Relaxed point defects in FeCo8 (I4/mmm)

Each is one defect in a periodic cell, named by the atoms that it adds and removes. Nearby atoms may have rearranged, and its site needn't be the most stable one. Unless it was free, the lattice is the bulk crystal's, which may come from another functional.

Sb in place of one Fe atom (Co64Fe7Sb, net moment 135.7 μB), relaxed in r2SCAN:
72
Lattice="7.4824 0 -7.0456 0 -7.4824 -7.0456 -7.4824 0 -7.0456" pbc="T T T"
Co 0 -4.955 -17.615
Co -3.726 -6.26 -15.858
Co 3.726 -6.26 -15.858
Co -1.263 -6.219 -15.862
Co 1.263 -6.219 -15.862
Co -1.222 -3.757 -15.858
Co 1.222 -3.757 -15.858
Co -2.469 -5.014 -14.091
Co 0 -4.979 -14.091
Co 2.469 -5.014 -14.091
Co 0 -2.595 -14.091
Co -3.726 -6.26 -12.324
Co 3.726 -6.26 -12.324
Co -6.174 -6.174 -12.282
Co -1.263 -6.219 -12.321
Co 1.263 -6.219 -12.321
Co 6.174 -6.174 -12.282
Co -1.222 -3.757 -12.324
Co 1.222 -3.757 -12.324
Fe -3.741 -3.741 -12.337
Fe 3.741 -3.741 -12.337
Co -1.308 -1.308 -12.282
Co 1.308 -1.308 -12.282
Co -5.003 -5.003 -10.566
Co -2.48 -5.003 -10.571
Co 0 -4.955 -10.567
Co 2.48 -5.003 -10.571
Co 5.003 -5.003 -10.566
Co -5.003 -2.48 -10.571
Co -2.48 -2.48 -10.566
Co 0 -2.527 -10.57
Co 2.48 -2.48 -10.566
Co 5.003 -2.48 -10.571
Co -2.527 0 -10.57
Fe 0 0 -10.563
Co 2.527 0 -10.57
Co -1.308 -6.174 -8.855
Co 1.308 -6.174 -8.855
Co -6.174 -1.308 -8.855
Co 6.174 -1.308 -8.855
Fe -3.741 -3.741 -8.8
Co -1.222 -3.726 -8.813
Co 1.222 -3.726 -8.813
Fe 3.741 -3.741 -8.8
Co -1.263 -1.263 -8.816
Co 1.263 -1.263 -8.816
Co -3.726 -1.222 -8.813
Co 3.726 -1.222 -8.813
Co -2.488 -4.994 -7.046
Co 2.488 -4.994 -7.046
Co 0 -4.887 -7.046
Co -4.994 -2.488 -7.046
Co -2.469 -2.469 -7.046
Co 0 -2.503 -7.046
Co 2.469 -2.469 -7.046
Co 4.994 -2.488 -7.046
Co -4.887 0 -7.046
Co -2.503 0 -7.046
Fe 0 0 -7.046
Co 2.503 0 -7.046
Co 4.887 0 -7.046
Co -1.222 -3.726 -5.279
Co 1.222 -3.726 -5.279
Co -1.263 -1.263 -5.275
Co 1.263 -1.263 -5.275
Co -3.726 -1.222 -5.279
Co 3.726 -1.222 -5.279
Co 0 -2.527 -3.522
Co -2.527 0 -3.522
Fe 0 0 -3.528
Co 2.527 0 -3.522
Sb 0 0 0

Sb in place of one Co atom (Co63Fe8Sb, net moment 136.4 μB), relaxed in r2SCAN:
72
Lattice="7.4824 0 -7.0456 0 -7.4824 -7.0456 -7.4824 0 -7.0456" pbc="T T T"
Co -0.011 -4.958 -17.616
Co -3.695 -6.302 -15.908
Co 3.732 -6.255 -15.865
Co -1.25 -6.215 -15.861
Co 1.27 -6.213 -15.866
Co 1.228 -3.751 -15.865
Co -1.2 -3.739 -15.856
Co -2.514 -7.48 -14.091
Fe 0.001 -7.481 -14.091
Co 2.515 -7.466 -14.091
Co 4.956 -7.472 -14.091
Co -2.386 -4.997 -14.091
Co 0.017 -4.968 -14.091
Co 2.473 -5.01 -14.091
Co 4.981 -5 -14.091
Co 0.01 -2.526 -14.091
Co 2.483 -2.502 -14.091
Co -6.282 -6.282 -12.261
Co -3.695 -6.302 -12.275
Co 3.732 -6.255 -12.318
Co -1.25 -6.215 -12.322
Co 1.27 -6.213 -12.316
Co 6.192 -6.209 -12.327
Co 1.228 -3.751 -12.318
Fe -3.685 -3.685 -12.262
Co -1.2 -3.739 -12.327
Fe 3.735 -3.747 -12.304
Co -1.264 -1.264 -12.34
Co 1.273 -1.291 -12.327
Co -5.01 -5.01 -10.583
Co -2.465 -5.01 -10.571
Co -0.011 -4.958 -10.567
Co 2.473 -5.01 -10.554
Co 5.018 -5.01 -10.566
Co -5.01 -2.465 -10.571
Co -2.464 -2.464 -10.568
Co -0.003 -2.518 -10.568
Co 2.472 -2.465 -10.566
Co 5.018 -2.464 -10.569
Co -2.518 -0.003 -10.568
Fe -0.006 -0.006 -10.572
Co 2.525 -0.011 -10.57
Co 1.201 -6.282 -8.876
Co 1.18 -3.695 -8.862
Fe 3.797 -3.685 -8.875
Co -1.291 -6.209 -8.81
Fe -3.747 -3.747 -8.833
Co -1.241 -3.736 -8.816
Co -6.209 -1.291 -8.81
Co -1.265 -1.265 -8.797
Co 1.268 -1.25 -8.815
Co 6.218 -1.264 -8.797
Co -3.736 -1.241 -8.816
Co 3.743 -1.2 -8.81
Co -0.108 -4.962 -7.046
Sb 2.474 -5.008 -7.046
Co -2.475 -2.475 -7.046
Co 0.002 -2.514 -7.046
Co 5.013 -2.469 -7.046
Co 2.485 -2.386 -7.046
Co -4.962 -0.108 -7.046
Fe 7.474 -0.008 -7.046
Co -1.241 -3.736 -5.275
Co -1.265 -1.265 -5.295
Co 1.268 -1.25 -5.276
Co -3.736 -1.241 -5.275
Co 3.743 -1.2 -5.281
Co 1.18 -3.695 -5.229
Co -0.003 -2.518 -3.523
Co -2.518 -0.003 -3.523
Fe -0.006 -0.006 -3.519
Co 2.525 -0.011 -3.521
